Relaxed structures from a DFT study of the ligand transfer F* + SiHCl(CH3)2 → Cl* + SiHF(CH3)2, which hands Cl to a top Al atom (originally bonded to 2 O and 2 F) on amorphous Al2O3 with 7.2 F per nm²

They can include metastable forms and reference structures, such as a clean host or a free molecule. Learned potentials proposed many of the starting structures, and made any amorphous part.

A slab (Al36C2ClF8H13O53Si), relaxed in r2SCAN+rVV10 with the first 52 atoms held:
114
Lattice="10.3634 0 0 -0.0736 10.699 0 0 0 27.5" pbc="T T F"
H 0.559 4.656 6
H 9.607 0.713 6.199
H 5.632 10.403 6.731
O 0.467 5.129 6.829
O 9.748 10.666 6.761
H 9.216 6.821 7.071
O 5.081 10.394 7.52
H 5.85 3.325 7.611
H 1.074 0.032 7.696
O 8.667 6.339 7.703
O 9.895 2.857 7.856
O 7.309 9.059 7.923
O 7.394 1.112 8.008
O 5.21 2.731 8.013
O 2.407 3.369 8.13
Al 9.449 4.684 8.081
Al 1.776 5.05 8.104
O 2.843 6.349 8.106
Al 8.641 10.293 8.097
O 1.708 0.529 8.281
Al 1.059 2.227 8.485
Al 5.694 1.061 8.626
O 7.882 4.029 8.639
O 9.609 8.793 8.656
Al 8.473 2.212 8.85
Al 5.698 9.097 8.78
Al 8.071 7.672 8.858
O 3.776 9.044 9.201
Al 3.864 3.176 9.336
O 0.419 4.942 9.326
O 9.387 0.712 9.424
Al 3.141 7.388 9.432
O 4.031 1.361 9.509
O 6.329 7.542 9.528
Al 2.936 10.63 9.5
O 5.972 10.427 9.972
Al 6.879 4.149 10.114
O 0.801 2.328 10.245
O 5.134 4.168 10.174
Al 10.305 8.272 10.16
O 1.593 7.613 10.329
O 9.011 7.104 10.36
O 7.605 2.534 10.503
O 2.728 4.054 10.619
Al 0.226 0.58 10.739
O 4.096 6.629 10.674
Al 0.954 4.024 10.781
O 1.936 10.629 10.955
O 7.274 5.504 11.122
Al 5.875 6.843 11.183
O 9.971 9.604 11.252
Al 4.009 4.947 11.604
Al 5.913 10.107 11.646
Al 8.881 5.89 11.706
O 10.038 4.488 11.911
Al 1.989 7.348 12.035
Al 8.089 1.85 12.077
O 9.803 1.294 12.231
O 6.321 8.45 12.211
O 2.382 5.76 12.429
O 6.968 0.558 12.552
O 5.287 5.87 12.571
O 4.44 10.573 12.568
O 0.331 7.513 12.719
Al 2.6 10.448 12.686
Al 10.041 9.194 12.944
O 2.809 8.567 13.041
O 2.36 1.541 13.198
O 8.033 3.176 13.22
O 3.718 3.946 13.161
O 8.719 5.888 13.532
Al 0.631 1.305 13.589
O 0.908 10.264 13.591
Al 9.597 4.137 13.774
Al 5.538 0.528 13.918
Al 7.025 8.565 13.917
O 8.741 8.662 13.899
O 5.484 2.274 14.047
Al 2.46 4.945 14.028
Al 3.66 2.446 14.071
Al 5.241 5.921 14.281
Al 10.19 6.753 14.298
O 0.707 5.173 14.376
O 10.313 2.547 14.573
Al 6.913 3.149 14.605
Al 2.892 7.911 14.704
O 3.546 6.263 14.792
O 6.511 7.119 14.767
O 6.473 10.062 14.836
F 3.982 0.759 14.934
O 6.232 4.7 15.046
F 2.739 3.451 15.247
F 1.201 7.691 15.159
Al 7.716 5.788 15.315
O 8.665 4.235 15.448
O 7.612 1.918 15.726
F 3.694 8.923 15.719
F 9.312 0.03 15.775
F 9.196 6.786 15.775
Al 7.643 0.171 16.019
Al 9.249 2.651 16.009
H 7.632 8.47 16.652
F 9.876 2.441 17.511
H 4.78 8.414 17.617
F 7.116 10.576 17.607
Cl 7.185 5.963 17.692
Si 7.184 8.146 18.016
C 5.428 8.433 18.493
H 9.455 8.056 18.937
H 5.326 9.407 18.969
H 5.101 7.657 19.188
C 8.485 8.397 19.299
H 8.557 9.458 19.542
H 8.244 7.843 20.208

A slab (Al36C2ClF8H13O53Si), relaxed in r2SCAN+rVV10 with the first 52 atoms held:
114
Lattice="10.3634 0 0 -0.0736 10.699 0 0 0 27.5" pbc="T T F"
H 0.559 4.656 6
H 9.607 0.713 6.199
H 5.632 10.403 6.731
O 0.467 5.129 6.829
O 9.748 10.666 6.761
H 9.216 6.821 7.071
O 5.081 10.394 7.52
H 5.85 3.325 7.611
H 1.074 0.032 7.696
O 8.667 6.339 7.703
O 9.895 2.857 7.856
O 7.309 9.059 7.923
O 7.394 1.112 8.008
O 5.21 2.731 8.013
O 2.407 3.369 8.13
Al 9.449 4.684 8.081
Al 1.776 5.05 8.104
O 2.843 6.349 8.106
Al 8.641 10.293 8.097
O 1.708 0.529 8.281
Al 1.059 2.227 8.485
Al 5.694 1.061 8.626
O 7.882 4.029 8.639
O 9.609 8.793 8.656
Al 8.473 2.212 8.85
Al 5.698 9.097 8.78
Al 8.071 7.672 8.858
O 3.776 9.044 9.201
Al 3.864 3.176 9.336
O 0.419 4.942 9.326
O 9.387 0.712 9.424
Al 3.141 7.388 9.432
O 4.031 1.361 9.509
O 6.329 7.542 9.528
Al 2.936 10.63 9.5
O 5.972 10.427 9.972
Al 6.879 4.149 10.114
O 0.801 2.328 10.245
O 5.134 4.168 10.174
Al 10.305 8.272 10.16
O 1.593 7.613 10.329
O 9.011 7.104 10.36
O 7.605 2.534 10.503
O 2.728 4.054 10.619
Al 0.226 0.58 10.739
O 4.096 6.629 10.674
Al 0.954 4.024 10.781
O 1.936 10.629 10.955
O 7.274 5.504 11.122
Al 5.875 6.843 11.183
O 9.971 9.604 11.252
Al 4.009 4.947 11.604
Al 5.911 10.121 11.648
Al 8.882 5.897 11.7
O 10.039 4.501 11.908
Al 1.995 7.341 12.035
Al 8.097 1.856 12.078
O 9.799 1.275 12.25
O 6.326 8.451 12.197
O 2.38 5.748 12.426
O 6.96 0.58 12.543
O 5.288 5.869 12.573
O 4.438 10.58 12.573
O 0.327 7.505 12.71
Al 2.593 10.45 12.688
Al 10.045 9.184 12.934
O 2.836 8.544 13.034
O 8.042 3.177 13.233
O 3.718 3.934 13.167
O 2.324 1.518 13.262
O 8.714 5.902 13.529
O 0.947 10.21 13.555
Al 0.566 1.238 13.678
Al 9.62 4.159 13.756
Al 5.527 0.523 13.934
Al 7.022 8.54 13.892
O 8.747 8.656 13.913
Al 2.455 4.943 14.031
O 5.485 2.268 14.096
Al 3.642 2.436 14.089
Al 5.229 5.907 14.283
Al 10.186 6.784 14.306
O 0.706 5.217 14.387
O 0.01 2.644 14.549
Al 6.928 3.134 14.626
Al 2.903 7.912 14.705
O 3.541 6.255 14.796
O 6.504 7.114 14.765
O 6.523 10.059 14.777
F 3.991 0.738 14.954
O 6.239 4.696 15.048
F 9.52 0.289 15.094
F 1.2 7.718 15.163
F 2.745 3.467 15.266
Al 7.716 5.798 15.26
O 8.669 4.264 15.45
Al 7.908 0.121 15.736
O 7.69 1.888 15.735
F 3.724 8.909 15.716
F 9.153 6.831 15.773
Al 9.302 2.71 15.979
F 7.97 10.047 17.185
F 9.935 2.444 17.474
Cl 7.162 5.895 17.713
H 10.008 5.376 17.793
H 9.327 8.328 18.301
Si 9.037 5.927 18.758
C 9.349 7.692 19.187
H -0.035 7.79 19.664
H 8.597 3.769 19.843
H 8.594 8.066 19.881
C 8.789 4.785 20.191
H 9.697 4.764 20.799
H 7.962 5.106 20.827

A slab (Al36C2ClF8H13O53Si), relaxed in r2SCAN+rVV10 with the first 52 atoms held:
114
Lattice="10.3634 0 0 -0.0736 10.699 0 0 0 27.5" pbc="T T F"
H 0.559 4.656 6
H 9.607 0.713 6.199
H 5.632 10.403 6.731
O 0.467 5.129 6.829
O 9.748 10.666 6.761
H 9.216 6.821 7.071
O 5.081 10.394 7.52
H 5.85 3.325 7.611
H 1.074 0.032 7.696
O 8.667 6.339 7.703
O 9.895 2.857 7.856
O 7.309 9.059 7.923
O 7.394 1.112 8.008
O 5.21 2.731 8.013
O 2.407 3.369 8.13
Al 9.449 4.684 8.081
Al 1.776 5.05 8.104
O 2.843 6.349 8.106
Al 8.641 10.293 8.097
O 1.708 0.529 8.281
Al 1.059 2.227 8.485
Al 5.694 1.061 8.626
O 7.882 4.029 8.639
O 9.609 8.793 8.656
Al 8.473 2.212 8.85
Al 5.698 9.097 8.78
Al 8.071 7.672 8.858
O 3.776 9.044 9.201
Al 3.864 3.176 9.336
O 0.419 4.942 9.326
O 9.387 0.712 9.424
Al 3.141 7.388 9.432
O 4.031 1.361 9.509
O 6.329 7.542 9.528
Al 2.936 10.63 9.5
O 5.972 10.427 9.972
Al 6.879 4.149 10.114
O 0.801 2.328 10.245
O 5.134 4.168 10.174
Al 10.305 8.272 10.16
O 1.593 7.613 10.329
O 9.011 7.104 10.36
O 7.605 2.534 10.503
O 2.728 4.054 10.619
Al 0.226 0.58 10.739
O 4.096 6.629 10.674
Al 0.954 4.024 10.781
O 1.936 10.629 10.955
O 7.274 5.504 11.122
Al 5.875 6.843 11.183
O 9.971 9.604 11.252
Al 4.009 4.947 11.604
Al 5.909 10.123 11.649
Al 8.882 5.898 11.702
O 10.037 4.501 11.907
Al 1.994 7.341 12.035
Al 8.097 1.86 12.079
O 9.797 1.275 12.249
O 6.33 8.453 12.198
O 2.38 5.747 12.421
O 6.956 0.587 12.543
O 5.29 5.863 12.572
O 4.438 10.586 12.576
O 0.327 7.5 12.707
Al 2.592 10.453 12.689
Al 10.048 9.178 12.932
O 2.838 8.544 13.035
O 8.037 3.183 13.233
O 3.712 3.931 13.168
O 2.32 1.516 13.275
O 8.708 5.898 13.531
O 0.949 10.206 13.551
Al 0.554 1.232 13.686
Al 9.616 4.165 13.754
Al 5.535 0.529 13.935
Al 7.028 8.538 13.893
O 8.758 8.631 13.918
Al 2.447 4.943 14.024
O 5.489 2.275 14.113
Al 3.642 2.434 14.094
Al 5.23 5.909 14.279
Al 10.17 6.792 14.311
O 0.701 5.223 14.386
O 0.007 2.653 14.543
Al 6.938 3.143 14.637
Al 2.894 7.916 14.705
O 3.537 6.256 14.784
O 6.501 7.114 14.763
O 6.534 10.06 14.772
F 9.512 0.287 15.047
F 3.999 0.734 14.959
O 6.226 4.7 15.074
F 1.193 7.722 15.16
F 2.761 3.474 15.282
Al 7.709 5.801 15.279
O 8.652 4.26 15.458
Al 7.916 0.124 15.737
O 7.7 1.89 15.737
F 3.717 8.889 15.739
F 9.151 6.807 15.788
Al 9.311 2.715 15.981
H 5.227 3.236 17.117
H 3.828 5.915 17.109
F 7.97 10.068 17.189
F 9.989 2.394 17.44
Cl 7.27 6.075 17.768
C 5.544 3.345 18.156
C 4.067 6.072 18.161
H 6.513 2.86 18.286
H 4.185 7.143 18.332
Si 5.573 5.127 18.65
H 4.817 2.818 18.779
H 3.216 5.72 18.751
H 5.892 5.299 20.083
